Relaxed structures: Im-3m K(110) on P63mc BeO(11-20)

3 cells of K(110) on 3 of BeO(11-20), with [1-1-1] along [1-100]; the film is strained by +1.4% and +0.8% in the plane and −0.5% along its normal. The learned potential PET-MAD placed the film on the substrate, for up to three pairs of terminations. DFT then relaxed up to 6 Å on each side of the interface, with the rest of the substrate held and the rest of the film rigid, and the same atoms of each slab alone.

The interface (Be72K12O72), relaxed in r2SCAN+rVV10:
156
Lattice="0 4.657 0 -13.0987 0 0 0 0 43.2" pbc="T T F"
O -10.342 0.756 7.444
O -5.976 0.756 7.444
O -1.61 0.756 7.444
O -12.526 3.904 7.445
O -8.159 3.904 7.445
O -3.793 3.904 7.445
Be -8.84 0.61 7.625
Be -4.474 0.61 7.625
Be -0.107 0.61 7.625
Be -11.024 4.052 7.625
Be -6.658 4.052 7.625
Be -2.291 4.052 7.625
O -12.561 1.551 8.74
Be -10.913 1.57 8.708
O -8.194 1.551 8.74
Be -6.546 1.57 8.708
O -3.828 1.551 8.74
Be -2.18 1.57 8.708
Be -13.096 3.09 8.708
O -10.378 3.108 8.739
Be -8.73 3.09 8.708
O -6.012 3.108 8.739
Be -4.364 3.09 8.708
O -1.646 3.108 8.739
O -10.383 0.781 10.098
Be -8.737 0.772 10.113
O -6.017 0.781 10.098
Be -4.371 0.772 10.113
O -1.651 0.781 10.098
Be -0.004 0.772 10.113
O -12.566 3.877 10.098
Be -10.92 3.886 10.114
O -8.2 3.877 10.098
Be -6.554 3.886 10.114
O -3.833 3.877 10.098
Be -2.188 3.886 10.114
O -12.566 1.552 11.435
Be -10.916 1.552 11.435
O -8.2 1.552 11.435
Be -6.549 1.552 11.435
O -3.833 1.552 11.435
Be -2.183 1.552 11.435
O -10.383 3.105 11.435
Be -8.733 3.105 11.435
O -6.016 3.105 11.435
Be -4.366 3.105 11.435
O -1.65 3.105 11.435
Be 0 3.105 11.435
O -10.383 0.776 12.78
Be -8.733 0.776 12.78
O -6.016 0.776 12.78
Be -4.366 0.776 12.78
O -1.65 0.776 12.78
Be 0 0.776 12.78
O -12.566 3.881 12.78
Be -10.916 3.881 12.78
O -8.2 3.881 12.78
Be -6.549 3.881 12.78
O -3.833 3.881 12.78
Be -2.183 3.881 12.78
O -12.566 1.552 14.124
Be -10.916 1.552 14.124
O -8.2 1.552 14.124
Be -6.549 1.552 14.124
O -3.833 1.552 14.124
Be -2.183 1.552 14.124
O -10.383 3.105 14.124
Be -8.733 3.105 14.124
O -6.016 3.105 14.124
Be -4.366 3.105 14.124
O -1.65 3.105 14.124
Be 0 3.105 14.124
O -10.383 0.776 15.468
Be -8.733 0.776 15.468
O -6.016 0.776 15.468
Be -4.366 0.776 15.468
O -1.65 0.776 15.468
Be 0 0.776 15.468
O -12.566 3.881 15.468
Be -10.916 3.881 15.468
O -8.2 3.881 15.468
Be -6.549 3.881 15.468
O -3.833 3.881 15.468
Be -2.183 3.881 15.468
O -12.566 1.552 16.813
Be -10.916 1.552 16.813
O -8.2 1.552 16.813
Be -6.549 1.552 16.813
O -3.833 1.552 16.813
Be -2.183 1.552 16.813
O -10.383 3.105 16.813
Be -8.733 3.105 16.813
O -6.016 3.105 16.813
Be -4.366 3.105 16.813
O -1.65 3.105 16.813
Be 0 3.105 16.813
O -10.383 0.775 18.154
Be -8.733 0.777 18.162
O -6.016 0.776 18.155
Be -4.367 0.775 18.162
O -1.651 0.775 18.155
Be -0.002 0.774 18.161
O -12.566 3.879 18.155
Be -10.916 3.88 18.159
O -8.199 3.883 18.153
Be -6.55 3.881 18.159
O -3.833 3.88 18.155
Be -2.184 3.879 18.16
O -12.568 1.543 19.502
O -3.837 1.545 19.504
Be -10.918 1.553 19.487
O -8.203 1.551 19.502
Be -6.552 1.556 19.487
Be -2.187 1.553 19.488
O -10.384 3.107 19.493
Be -8.736 3.105 19.483
O -6.019 3.109 19.494
Be -4.371 3.1 19.487
O -1.652 3.106 19.493
Be -0.005 3.097 19.484
O -10.384 0.774 20.858
Be -8.734 0.766 20.901
O -6.019 0.777 20.861
Be -4.368 0.756 20.9
O -1.652 0.774 20.861
Be -0.002 0.751 20.896
O -12.565 3.868 20.858
Be -10.915 3.889 20.892
O -8.198 3.885 20.855
Be -6.547 3.894 20.894
O -3.832 3.873 20.861
Be -2.182 3.89 20.893
Be -11.02 1.697 22.002
Be -6.658 1.707 22
Be -2.289 1.701 22.008
Be -4.471 2.945 22
Be -0.106 2.934 21.99
Be -8.841 2.964 21.984
O -10.349 3.069 22.14
O -5.978 3.073 22.141
O -1.61 3.071 22.14
O -12.535 1.557 22.175
O -8.171 1.588 22.171
O -3.804 1.564 22.176
K -13.003 0.529 24.962
K -4.323 0.776 25.049
K -8.685 1.748 25.175
K -2.029 2.477 28.439
K -6.429 3.489 28.542
K -10.823 4.55 28.61
K -4.251 0.314 32.254
K -8.617 1.866 32.254
K -12.983 3.419 32.254
K -10.799 0.313 35.98
K -2.067 1.865 35.98
K -6.433 3.417 35.98

The strained slab of Im-3m K(110) alone (K12), relaxed in r2SCAN+rVV10:
12
Lattice="0 4.657 0 -13.0987 0 0 0 0 25.6" pbc="T T F"
K -4.62 0.571 7.237
K -8.962 2.168 7.242
K -0.212 3.757 7.253
K -10.897 0.315 10.95
K -2.17 1.828 10.925
K -6.54 3.37 10.946
K -4.348 0.252 14.638
K -8.715 1.804 14.638
K -13.081 3.356 14.638
K -10.896 0.25 18.363
K -2.164 1.803 18.363
K -6.53 3.355 18.363
